Relaxed crystal structures

TiBN2 (Pmc21), relaxed in r2SCAN:
{"group": "Pmc2_1", "cell": {"a": 2.861, "b": 5.314, "c": 4.589}, "sites": [["Ti", "2a", 0, 0.1371, 0], ["B", "2b", 0.5, 0.3777, 0.4903], ["N", "2b", 0.5, 0.1332, 0.3433], ["N", "2b", 0.5, 0.3919, 0.8114]]}

TiBN2 (Amm2), relaxed in r2SCAN:
{"group": "Amm2", "cell": {"a": 21.933, "b": 12.524, "c": 4.272}, "sites": [["Ti", "2a", 0, 0, 0], ["Ti", "4d", 0, 0.3333, 0], ["N", "2a", 0, 0, 0.5], ["N", "4d", 0, 0.3333, 0.5], ["Ti", "4c", 0.0965, 0, 0.4999], ["Ti", "8f", 0.0968, 0.3336, 0.5], ["N", "4c", 0.0965, 0, 0], ["N", "8f", 0.0966, 0.3332, 0], ["Ti", "4c", 0.1882, 0, 0], ["Ti", "8f", 0.1879, 0.3335, 0.0002], ["N", "4c", 0.195, 0, 0.5], ["N", "8f", 0.1953, 0.3333, 0.5001], ["N", "4c", 0.3378, 0, 0.0099], ["N", "8f", 0.3459, 0.2, 0.0096], ["N", "8f", 0.3411, 0.3997, 0.0098], ["B", "4c", 0.3392, 0, 0.3451], ["B", "8f", 0.3448, 0.2002, 0.3437], ["B", "8f", 0.3413, 0.3997, 0.3446], ["B", "2b", 0.5, 0, 0.0149], ["B", "4e", 0.5, 0.2, 0.015], ["B", "4e", 0.5, 0.4, 0.015], ["N", "2b", 0.5, 0, 0.3494], ["N", "4e", 0.5, 0.2, 0.3494], ["N", "4e", 0.5, 0.4, 0.3494]]}

TiBN2 (P21), relaxed in r2SCAN:
{"group": "P2_1", "cell": {"a": 3.058, "b": 4.279, "c": 53.815, "beta": 89.5}, "sites": [["N", "2a", 0.0563, 0.5, 0.0112], ["B", "2a", 0.0563, 0.1655, 0.0112], ["N", "2a", 0.1688, 0, 0.0335], ["B", "2a", 0.1689, 0.6655, 0.0335], ["N", "2a", 0.2813, 0.5, 0.0558], ["B", "2a", 0.2812, 0.1655, 0.0558], ["N", "2a", 0.3935, 0, 0.0781], ["B", "2a", 0.3934, 0.6655, 0.0782], ["N", "2a", 0.5046, 0.5, 0.1006], ["B", "2a", 0.5051, 0.1655, 0.1005], ["N", "2a", -0.384, -0.0001, 0.1228], ["B", "2a", -0.3861, 0.6654, 0.123], ["N", "2a", -0.2804, 0.5, 0.1455], ["B", "2a", -0.2808, 0.1655, 0.1452], ["N", "2a", -0.1873, -0.0002, 0.1678], ["B", "2a", -0.1812, 0.6651, 0.1681], ["N", "2a", -0.0725, 0.4989, 0.1907], ["B", "2a", -0.1263, 0.1663, 0.1907], ["N", "2a", -0.1296, -0.0017, 0.2137], ["B", "2a", 0.0025, 0.6711, 0.2136], ["N", "2a", 0.2414, 0.5649, 0.2362], ["Ti", "2a", 0.3174, 0.0819, 0.2404], ["Ti", "2a", 0.779, 0.5735, 0.2662], ["N", "2a", 0.8003, 0.0757, 0.2662], ["Ti", "2a", 0.2809, 0.0744, 0.293], ["N", "2a", 0.2786, 0.5753, 0.2935], ["Ti", "2a", 0.7794, 0.5742, 0.321], ["N", "2a", 0.7779, 0.0745, 0.3211], ["Ti", "2a", 0.2757, 0.0745, 0.3488], ["N", "2a", 0.2725, 0.5744, 0.3485], ["Ti", "2a", 0.7677, 0.5745, 0.3759], ["N", "2a", 0.7699, 0.0744, 0.3761], ["Ti", "2a", 0.264, 0.0744, 0.4036], ["N", "2a", 0.2645, 0.5745, 0.4036], ["Ti", "2a", 0.7612, 0.5744, 0.4312], ["N", "2a", 0.7601, 0.0744, 0.4312], ["Ti", "2a", 0.2562, 0.0744, 0.4587], ["N", "2a", 0.2565, 0.5744, 0.4587], ["Ti", "2a", 0.7517, 0.5744, 0.4862], ["N", "2a", 0.7524, 0.0744, 0.4862]]}

TiBN2 (C2), relaxed in r2SCAN:
{"group": "C2", "cell": {"a": 9.427, "b": 4.287, "c": 39.408, "beta": 96.02}, "sites": [["Ti", "4c", 0.355, 0.5747, 0.0119], ["N", "4c", 0.3548, 0.0747, 0.0122], ["Ti", "4c", 0.5659, 0.0748, 0.0357], ["N", "4c", 0.5655, 0.5746, 0.0362], ["Ti", "4c", 0.7769, 0.5747, 0.0601], ["N", "4c", 0.777, 0.0747, 0.0604], ["Ti", "4c", 0.9888, 0.0747, 0.0845], ["N", "4c", 0.9872, 0.5746, 0.0847], ["Ti", "4c", 0.1977, 0.5746, 0.1091], ["N", "4c", 0.1981, 0.0747, 0.1078], ["Ti", "4c", 0.4045, 0.075, 0.1332], ["N", "4c", 0.4089, 0.575, 0.1322], ["Ti", "4c", 0.6171, 0.5747, 0.1554], ["N", "4c", 0.619, 0.0758, 0.1574], ["Ti", "4c", 0.8402, 0.075, 0.1812], ["N", "4c", 0.829, 0.5762, 0.1809], ["Ti", "4c", 0.0429, 0.5731, 0.2048], ["N", "4c", 0.0393, 0.0748, 0.2046], ["Ti", "4c", 0.2406, 0.0877, 0.2235], ["N", "4c", 0.2605, 0.5731, 0.2322], ["N", "4c", 0.423, 0.0045, 0.253], ["B", "4c", 0.3851, 0.6778, 0.256], ["N", "4c", 0.4688, 0.5056, 0.2833], ["B", "4c", 0.4822, 0.1723, 0.2824], ["N", "4c", 0.558, 0.0066, 0.3105], ["B", "4c", 0.5565, 0.6723, 0.3099], ["N", "4c", 0.6453, 0.5066, 0.3361], ["B", "4c", 0.6453, 0.1721, 0.3365], ["N", "4c", 0.7353, 0.0065, 0.3623], ["B", "4c", 0.7359, 0.6723, 0.3619], ["N", "4c", 0.8281, 0.5066, 0.3873], ["B", "4c", 0.8282, 0.1723, 0.3874], ["N", "4c", 0.9216, 0.0066, 0.4125], ["B", "4c", 0.9215, 0.6723, 0.4124], ["N", "4c", 0.0151, 0.5066, 0.4375], ["B", "4c", 0.0153, 0.1724, 0.4375], ["N", "4c", 0.1091, 0.0066, 0.4625], ["B", "4c", 0.1091, 0.6723, 0.4625], ["N", "4c", 0.203, 0.5066, 0.4875], ["B", "4c", 0.2031, 0.1723, 0.4875]]}

TiBN2 (P21), relaxed in r2SCAN:
{"group": "P2_1", "cell": {"a": 4.197, "b": 4.291, "c": 44.403, "beta": 92.79}, "sites": [["Ti", "2a", 0.0122, 0.0742, 0.0237], ["N", "2a", 0.0123, 0.5741, 0.024], ["Ti", "2a", 0.512, 0.5741, 0.0234], ["N", "2a", 0.5123, 0.0741, 0.024], ["Ti", "2a", 0.0367, 0.5741, 0.0713], ["N", "2a", 0.0367, 0.0741, 0.0713], ["Ti", "2a", 0.5368, 0.0739, 0.0715], ["N", "2a", 0.5369, 0.5741, 0.0717], ["Ti", "2a", 0.0612, 0.0741, 0.119], ["N", "2a", 0.0613, 0.5742, 0.1191], ["Ti", "2a", 0.5619, 0.5742, 0.1201], ["N", "2a", 0.5611, 0.0737, 0.1188], ["Ti", "2a", 0.0855, 0.5739, 0.1654], ["N", "2a", 0.0858, 0.0745, 0.167], ["Ti", "2a", 0.5853, 0.075, 0.1663], ["N", "2a", 0.5863, 0.5746, 0.1675], ["Ti", "2a", 0.1069, 0.0837, 0.2159], ["N", "2a", 0.1142, 0.5653, 0.2244], ["Ti", "2a", 0.6123, 0.568, 0.2123], ["N", "2a", 0.6095, 0.0748, 0.2127], ["N", "2a", 0.1359, 0.0053, 0.2595], ["B", "2a", 0.1794, 0.6823, 0.2567], ["N", "2a", 0.319, 0.5051, 0.2817], ["B", "2a", 0.2961, 0.1705, 0.2833], ["N", "2a", 0.4412, 0.0061, 0.3088], ["B", "2a", 0.4473, 0.6725, 0.3081], ["N", "2a", 0.5859, 0.5061, 0.3338], ["B", "2a", 0.5859, 0.1717, 0.334], ["N", "2a", 0.7277, 0.006, 0.3595], ["B", "2a", 0.7266, 0.6719, 0.3594], ["N", "2a", 0.8675, 0.5061, 0.385], ["B", "2a", 0.8682, 0.1719, 0.385], ["N", "2a", 1.0087, 0.0061, 0.4106], ["B", "2a", 1.0084, 0.6719, 0.4105], ["N", "2a", 0.149, 0.5061, 0.4361], ["B", "2a", 0.1491, 0.1719, 0.4361], ["N", "2a", 0.2895, 0.0061, 0.4617], ["B", "2a", 0.2894, 0.6719, 0.4616], ["N", "2a", 0.4298, 0.5061, 0.4872], ["B", "2a", 0.4298, 0.1719, 0.4872]]}

TiBN2 (C2/c), relaxed in r2SCAN:
{"group": "C2/c", "cell": {"a": 7.417, "b": 11.092, "c": 6.084, "beta": 118}, "sites": [["Ti", "4e", 0, 0.0487, 0.25], ["Ti", "8f", 0.1251, 0.2113, 0.6468], ["B", "4e", 0, 0.3658, 0.25], ["B", "8f", 0.1839, 0.4412, 0.8791], ["N", "4e", 0, 0.2361, 0.25], ["N", "4e", 0, 0.6306, 0.25], ["N", "8f", 0.1198, 0.1123, 0.9765], ["N", "8f", 0.192, 0.4283, 0.3863]]}

TiBN2 (Pca21), relaxed in r2SCAN:
{"group": "Pca2_1", "cell": {"a": 4.342, "b": 34.059, "c": 4.214}, "sites": [["Ti", "4a", -0.0002, 0.0309, 0], ["N", "4a", 0.0001, 0.0309, 0.5], ["Ti", "4a", 0.0001, 0.0927, 0.5001], ["N", "4a", -0.0002, 0.093, 0.0001], ["Ti", "4a", 0.0005, 0.1554, 0.0003], ["N", "4a", 0.0004, 0.1546, 0.5003], ["Ti", "4a", -0.0015, 0.2165, 0.5003], ["N", "4a", 0.0003, 0.2161, 0], ["Ti", "4a", -0.0123, 0.2762, 0.0038], ["N", "4a", -0.0094, 0.2833, 0.5068], ["N", "4a", 0.0881, 0.3342, 0.0583], ["B", "4a", 0.0956, 0.3325, 0.4167], ["N", "4a", 0.9147, 0.3682, 0.5526], ["B", "4a", 0.9152, 0.3689, 0.9253], ["N", "4a", 0.0821, 0.4067, 0.0502], ["B", "4a", 0.0841, 0.4063, 0.4244], ["N", "4a", 0.9173, 0.4437, 0.5506], ["B", "4a", 0.9167, 0.4439, 0.9251], ["N", "4a", 0.0825, 0.4814, 0.0505], ["B", "4a", 0.0835, 0.4812, 0.4249]]}

TiBN2 (P21), relaxed in r2SCAN:
{"group": "P2_1", "cell": {"a": 3.058, "b": 4.28, "c": 32.35, "beta": 91.24}, "sites": [["Ti", "2a", 0.166, -0.0076, 0.2514], ["Ti", "2a", 0.2142, 0.0001, 0.339], ["Ti", "2a", 0.2328, 0, 0.4316], ["Ti", "2a", 0.2551, 0, 0.5231], ["Ti", "2a", 0.2771, 0.0003, 0.6147], ["Ti", "2a", 0.2901, 0.0011, 0.7058], ["B", "2a", 0.0528, 0.4088, 0.9815], ["B", "2a", 0.1562, 0.9088, 0.944], ["B", "2a", 0.2561, 0.4088, 0.907], ["B", "2a", 0.3507, 0.9092, 0.869], ["B", "2a", 0.4008, 0.4079, 0.8314], ["B", "2a", 0.4753, 0.4033, 0.2067], ["N", "2a", 0.0522, 0.0743, 0.9813], ["N", "2a", 0.1581, 0.5744, 0.9443], ["N", "2a", 0.2168, 0.4992, 0.3396], ["N", "2a", 0.235, 0.5002, 0.4311], ["N", "2a", 0.2413, 0.5096, 0.2443], ["N", "2a", 0.2566, 0.0743, 0.9066], ["N", "2a", 0.2562, 0.5001, 0.5228], ["N", "2a", 0.2761, 0.5001, 0.6144], ["N", "2a", 0.3111, 0.4989, 0.7057], ["N", "2a", 0.3446, 0.5745, 0.8695], ["N", "2a", 0.3928, 0.576, 0.793], ["N", "2a", 0.4544, 0.0754, 0.8314]]}
